Relaxed structures: Pn-3m Cu2O(111) on 4H SiC(0001)A

1 cell of Cu2O(111) on 4 of SiC(0001)A, with [01-1] along [11-20]; the film is strained by +2.5% and +2.5% in the plane and −4.3% along its normal. The learned potential PET-MAD placed the film on the substrate, for up to three pairs of terminations. DFT then relaxed up to 6 Å on each side of the interface, with the rest of the substrate held and the rest of the film rigid, and the same atoms of each slab alone.

The interface (40 C, 36 Cu, 18 O and 40 Si atoms), relaxed in r2SCAN+rVV10:
134
Lattice="6.1479 0 0 -3.074 5.3243 0 0 0 57.6" pbc="T T F"
C 1.532 0.915 6.57
C 0.015 3.538 6.581
C 3.045 3.537 6.575
Si 1.531 2.664 7.001
Si -1.545 2.845 7.076
Si -2.903 5.225 7.085
Si -0.171 5.233 7.078
C 3.09 0.01 8.985
C 6.129 0.01 8.987
C 4.609 2.639 8.986
C 1.536 2.662 8.992
Si 0.011 1.781 9.593
Si 3.061 1.78 9.593
Si -1.537 4.435 9.595
Si 1.536 4.423 9.592
C 0 1.775 11.489
C 3.074 1.775 11.489
C -1.537 4.437 11.489
C 1.537 4.437 11.489
Si 0 0 12.112
Si 3.074 0 12.112
Si -1.537 2.662 12.112
Si 1.537 2.662 12.112
C 0 0 13.997
C 3.074 0 13.997
C -1.537 2.662 13.997
C 1.537 2.662 13.997
Si 1.537 0.887 14.628
Si 4.611 0.887 14.628
Si 0 3.549 14.628
Si 3.074 3.549 14.628
C 1.537 0.887 16.52
C 4.611 0.887 16.52
C 0 3.549 16.52
C 3.074 3.549 16.52
Si 0 0 17.143
Si 3.074 0 17.143
Si -1.537 2.662 17.143
Si 1.537 2.662 17.143
C 0 0 19.029
C 3.074 0 19.029
C -1.537 2.662 19.029
C 1.537 2.662 19.029
Si 0 1.775 19.66
Si 3.074 1.775 19.66
Si -1.537 4.437 19.66
Si 1.537 4.437 19.66
C 0 1.775 21.551
C 3.074 1.775 21.551
C -1.537 4.437 21.551
C 1.537 4.437 21.551
Si 0 0 22.175
Si 3.074 0 22.175
Si -1.537 2.662 22.175
Si 1.537 2.662 22.175
C 0 0 24.06
C 3.074 0 24.06
C -1.537 2.662 24.06
C 1.537 2.662 24.06
Si 1.537 0.887 24.691
Si 4.611 0.887 24.691
Si 0 3.549 24.691
Si 3.074 3.549 24.691
C 1.548 0.894 26.586
C 4.624 0.898 26.581
C 3.058 3.541 26.579
C 0.008 3.558 26.59
Si 3.09 0.013 27.206
Si -1.539 2.684 27.192
Si -3.058 5.316 27.18
Si 1.526 2.657 27.251
C -3.036 5.295 29.031
C 3.099 0.024 29.095
C -1.549 2.72 29.053
C 1.489 2.638 29.234
Si -0.144 1.693 29.735
Si 3.119 1.792 29.736
Si -1.503 4.473 29.731
Si 1.565 4.477 29.703
C 5.194 1.17 31.399
O -1.452 4.55 31.387
Cu 3.465 1.797 32.007
Cu 1.947 4.652 31.963
Cu 0.817 0.915 32.326
Cu -0.538 3.029 32.257
O 1.88 2.825 32.506
O 3.865 1.042 33.901
Cu 1.219 2.811 34.232
Cu 2.358 0.174 34.398
Cu 5.423 0.179 34.382
Cu 4.014 2.782 34.466
O -2.242 4.588 34.799
O 0.817 2.836 36.057
Cu -0.714 1.946 36.622
Cu 2.361 1.947 36.622
Cu -2.251 4.609 36.621
Cu 0.826 4.609 36.62
O 3.897 1.059 37.131
O -2.251 4.608 38.454
Cu 0.826 1.059 38.963
Cu 3.897 1.059 38.964
Cu -0.713 3.722 38.965
Cu 2.36 3.72 38.965
O 0.823 2.834 39.474
O 3.897 1.058 40.797
Cu 2.36 0.171 41.308
Cu 5.434 0.172 41.307
Cu 0.823 2.834 41.307
Cu 3.9 2.834 41.305
O -2.251 4.608 41.817
O 0.823 2.833 43.14
Cu -2.251 4.609 43.65
Cu 0.826 4.609 43.648
Cu -0.714 1.946 43.651
Cu 2.361 1.947 43.65
O 3.897 1.059 44.16
O -2.251 4.608 45.483
Cu 0.826 1.059 45.991
Cu 3.897 1.059 45.993
Cu -0.713 3.722 45.993
Cu 2.36 3.72 45.994
O 0.823 2.834 46.503
O 3.906 1.036 47.8
Cu 2.304 0.196 48.184
Cu 3.886 2.826 48.237
Cu 5.441 0.146 48.311
Cu 1.03 2.702 48.339
O -2.254 4.583 48.784
O 1.238 2.57 50.187
Cu -1.152 4.152 50.28
Cu -0.404 1.756 50.532
Cu 2.776 1.594 50.56
Cu 1.22 4.39 50.572
O 4.313 0.798 51.102

The strained slab of Pn-3m Cu2O(111) alone (36 Cu and 18 O atoms), relaxed in r2SCAN+rVV10:
54
Lattice="6.1479 0 0 -3.074 5.3243 0 0 0 33.6" pbc="T T F"
O -2.258 4.087 6.972
Cu 0.822 0.488 7.538
Cu -0.729 3.286 7.517
Cu 2.358 3.292 7.521
O 0.815 2.322 7.883
Cu 0.803 5.131 7.894
O 3.892 1.08 9.298
Cu 0.816 2.626 9.731
Cu 3.892 2.831 9.833
Cu 2.359 0.229 9.902
Cu 5.422 0.225 9.897
O -2.257 4.615 10.303
O 0.816 2.861 11.57
Cu -0.721 1.968 12.117
Cu 2.354 1.969 12.117
Cu -2.257 4.631 12.116
Cu 0.819 4.631 12.115
O 3.89 1.081 12.626
O -2.257 4.63 13.949
Cu 0.819 1.082 14.457
Cu 3.891 1.081 14.459
Cu -0.72 3.744 14.46
Cu 2.353 3.742 14.46
O 0.817 2.856 14.969
O 3.891 1.081 16.292
Cu 2.353 0.193 16.803
Cu 5.428 0.195 16.802
Cu 0.817 2.856 16.802
Cu 3.893 2.856 16.8
O -2.257 4.631 17.312
O 0.817 2.856 18.635
Cu -0.721 1.968 19.146
Cu 2.354 1.969 19.145
Cu -2.257 4.631 19.145
Cu 0.819 4.631 19.143
O 3.89 1.081 19.655
O -2.257 4.63 20.978
Cu 0.819 1.082 21.486
Cu 3.891 1.081 21.488
Cu -0.72 3.744 21.488
Cu 2.353 3.742 21.489
O 0.817 2.856 21.998
O 3.9 1.058 23.295
Cu 2.298 0.218 23.679
Cu 3.88 2.848 23.732
Cu 5.435 0.168 23.805
Cu 1.024 2.724 23.834
O -2.26 4.605 24.279
O 1.232 2.593 25.682
Cu -1.158 4.175 25.775
Cu -0.41 1.778 26.027
Cu 2.769 1.616 26.055
Cu 1.214 4.412 26.067
O 4.306 0.82 26.597

The interface (40 C, 36 Cu, 18 O and 40 Si atoms), relaxed in r2SCAN+rVV10:
134
Lattice="6.1479 0 0 -3.074 5.3243 0 0 0 57.6" pbc="T T F"
C 0.018 0.01 6.57
C 3.049 0.013 6.575
C 1.536 2.64 6.578
Si 1.532 0.888 7.006
Si 4.608 0.702 7.079
Si 0.149 3.639 7.076
Si 2.921 3.638 7.075
C 1.536 0.887 8.993
C 4.61 0.903 8.988
C -0.016 3.542 8.988
C 3.088 3.54 8.987
Si 0.014 0.008 9.572
Si 3.058 0.009 9.573
Si 1.536 2.645 9.572
Si 4.611 2.661 9.581
C 0 0 11.472
C 3.074 0 11.472
C -1.537 2.662 11.472
C 1.537 2.662 11.472
Si 0 1.775 12.102
Si 3.074 1.775 12.102
Si -1.537 4.437 12.102
Si 1.537 4.437 12.102
C 0 1.775 13.994
C 3.074 1.775 13.994
C -1.537 4.437 13.994
C 1.537 4.437 13.994
Si 0 0 14.618
Si 3.074 0 14.618
Si -1.537 2.662 14.618
Si 1.537 2.662 14.618
C 0 0 16.503
C 3.074 0 16.503
C -1.537 2.662 16.503
C 1.537 2.662 16.503
Si 1.537 0.887 17.134
Si 4.611 0.887 17.134
Si 0 3.549 17.134
Si 3.074 3.549 17.134
C 1.537 0.887 19.026
C 4.611 0.887 19.026
C 0 3.549 19.026
C 3.074 3.549 19.026
Si 0 0 19.649
Si 3.074 0 19.649
Si -1.537 2.662 19.649
Si 1.537 2.662 19.649
C 0 0 21.535
C 3.074 0 21.535
C -1.537 2.662 21.535
C 1.537 2.662 21.535
Si 0 1.775 22.165
Si 3.074 1.775 22.165
Si -1.537 4.437 22.165
Si 1.537 4.437 22.165
C 0 1.775 24.057
C 3.074 1.775 24.057
C -1.537 4.437 24.057
C 1.537 4.437 24.057
Si 0 0 24.68
Si 3.074 0 24.68
Si -1.537 2.662 24.68
Si 1.537 2.662 24.68
C 3.09 0.011 26.543
C -1.543 2.674 26.58
C 1.534 2.665 26.574
C 3.077 5.317 26.578
Si 1.554 0.879 27.171
Si 4.62 0.898 27.196
Si 3.061 3.544 27.243
Si -0.003 3.575 27.183
C 1.571 0.858 29.03
C 4.631 0.911 29.092
C -0.017 3.61 29.051
C 3.019 3.524 29.233
Si 0.023 0.039 29.698
Si 3.105 0.038 29.736
Si 1.386 2.581 29.73
Si -1.497 2.681 29.733
O 3.157 0.119 31.39
C 0.585 2.066 31.398
Cu 0.41 0.224 31.957
Cu -1.147 2.69 32.002
Cu 2.353 1.814 32.33
Cu 0.997 3.923 32.259
O 3.418 3.722 32.502
O -0.747 1.952 33.899
Cu 2.758 3.718 34.229
Cu 0.812 1.088 34.379
Cu 3.895 1.086 34.399
Cu -0.597 3.693 34.462
O 2.369 0.174 34.798
O 2.355 3.751 36.054
Cu 2.361 0.2 36.62
Cu 5.437 0.2 36.618
Cu 0.824 2.861 36.621
Cu 3.898 2.863 36.62
O -0.713 1.974 37.13
O 2.361 0.199 38.453
Cu -0.713 1.975 38.962
Cu 2.363 1.975 38.961
Cu -2.25 4.636 38.963
Cu 0.825 4.637 38.963
O 2.361 3.749 39.473
O -0.713 1.974 40.796
Cu 0.825 1.088 41.306
Cu 3.898 1.086 41.306
Cu -0.711 3.75 41.304
Cu 2.361 3.749 41.305
O 2.361 0.2 41.816
O 2.361 3.749 43.139
Cu 2.361 0.2 43.648
Cu 5.437 0.2 43.647
Cu 0.824 2.861 43.649
Cu 3.898 2.863 43.649
O -0.713 1.974 44.158
O 2.361 0.199 45.481
Cu -0.713 1.975 45.991
Cu 2.363 1.975 45.99
Cu -2.25 4.636 45.992
Cu 0.825 4.637 45.992
O 2.361 3.749 46.501
O -0.704 1.952 47.798
Cu 3.842 1.112 48.182
Cu -0.724 3.741 48.236
Cu 0.831 1.061 48.309
Cu 2.568 3.618 48.338
O 2.358 0.174 48.782
O 2.776 3.486 50.186
Cu 0.386 5.068 50.279
Cu 1.134 2.671 50.53
Cu 4.314 2.509 50.559
Cu 2.758 5.306 50.57
O -0.297 1.713 51.101

The interface (40 C, 36 Cu, 18 O and 40 Si atoms), relaxed in r2SCAN+rVV10:
134
Lattice="6.1479 0 0 -3.074 5.3243 0 0 0 60.48" pbc="T T F"
Si 3.072 1.773 7.576
C 1.629 0.942 8.503
C 4.512 0.941 8.501
C 3.071 3.441 8.498
C -0.004 3.549 8.637
Si 3.071 5.324 8.847
Si -1.455 2.71 9.195
Si 1.448 2.712 9.194
Si -0.003 5.225 9.196
C 3.073 5.324 10.902
C 3.073 0.009 11.074
C 1.545 2.656 11.073
C 4.6 2.656 11.073
Si -0.001 1.761 11.64
Si -1.55 4.443 11.64
Si 1.548 4.443 11.64
Si 3.073 1.773 11.673
C 0 1.775 13.543
C 3.074 1.775 13.543
C -1.537 4.437 13.543
C 1.537 4.437 13.543
Si 0 0 14.166
Si 3.074 0 14.166
Si -1.537 2.662 14.166
Si 1.537 2.662 14.166
C 0 0 16.051
C 3.074 0 16.051
C -1.537 2.662 16.051
C 1.537 2.662 16.051
Si 1.537 0.887 16.682
Si 4.611 0.887 16.682
Si 0 3.549 16.682
Si 3.074 3.549 16.682
C 1.537 0.887 18.574
C 4.611 0.887 18.574
C 0 3.549 18.574
C 3.074 3.549 18.574
Si 0 0 19.197
Si 3.074 0 19.197
Si -1.537 2.662 19.197
Si 1.537 2.662 19.197
C 0 0 21.083
C 3.074 0 21.083
C -1.537 2.662 21.083
C 1.537 2.662 21.083
Si 0 1.775 21.713
Si 3.074 1.775 21.713
Si -1.537 4.437 21.713
Si 1.537 4.437 21.713
C 0 1.775 23.605
C 3.074 1.775 23.605
C -1.537 4.437 23.605
C 1.537 4.437 23.605
Si 0 0 24.229
Si 3.074 0 24.229
Si -1.537 2.662 24.229
Si 1.537 2.662 24.229
C 0 0 26.114
C 3.074 0 26.114
C -1.537 2.662 26.114
C 1.537 2.662 26.114
Si 1.539 0.888 26.749
Si 4.609 0.883 26.741
Si 0.005 3.553 26.743
Si 3.07 3.55 26.741
C 1.544 0.892 28.636
C 4.611 0.885 28.638
C 0.01 3.557 28.639
C 3.072 3.552 28.64
Si -1.527 2.668 29.211
Si 0.001 0.002 29.259
Si 1.537 2.669 29.289
Si 0.005 5.323 29.292
C 0.083 0.047 31.132
C -1.523 2.672 31.102
C 3.044 0.041 31.184
C 1.557 2.621 31.183
Si 0.018 1.773 31.606
Si -1.528 4.458 31.616
Si 3.088 1.784 31.683
Cu 1.574 4.462 31.817
O 3.276 1.897 33.384
Cu 4.928 1.107 33.877
Cu 3.428 3.728 33.869
Cu 1.805 1.04 34.162
O 0.236 0.146 34.44
O 0.409 3.803 35.55
Cu 3.479 0.213 36.142
Cu -1.102 2.93 36.098
Cu 1.909 2.93 36.139
Cu 0.323 0.207 36.251
O 3.486 2.03 36.619
O 0.429 0.27 38.058
Cu 0.43 2.044 38.47
Cu 3.502 2.044 38.472
Cu -1.109 4.707 38.472
Cu 1.964 4.705 38.473
O 0.428 3.819 38.982
O 3.502 2.043 40.305
Cu 1.964 1.156 40.815
Cu 5.039 1.157 40.815
Cu 0.428 3.819 40.815
Cu 3.504 3.819 40.813
O 0.427 0.269 41.325
O 0.428 3.818 42.648
Cu 0.428 0.269 43.157
Cu 3.504 0.27 43.156
Cu -1.109 2.93 43.158
Cu 1.965 2.932 43.158
O 3.502 2.044 43.668
O 0.428 0.269 44.991
Cu 0.43 2.044 45.499
Cu 3.502 2.044 45.5
Cu -1.109 4.707 45.501
Cu 1.964 4.705 45.501
O 0.428 3.819 46.01
O 3.502 2.043 47.333
Cu 1.964 1.156 47.844
Cu 5.039 1.157 47.844
Cu 0.428 3.819 47.843
Cu 3.504 3.819 47.842
O 0.427 0.269 48.353
O 0.437 3.796 49.65
Cu -1.165 2.956 50.034
Cu 3.491 0.261 50.087
Cu 0.634 0.138 50.19
Cu 1.972 2.905 50.161
O 3.499 2.018 50.634
O 0.843 0.006 52.038
Cu 4.601 1.588 52.131
Cu 0.824 1.826 52.422
Cu -0.694 4.353 52.411
Cu 2.275 4.515 52.382
O 0.843 3.557 52.953
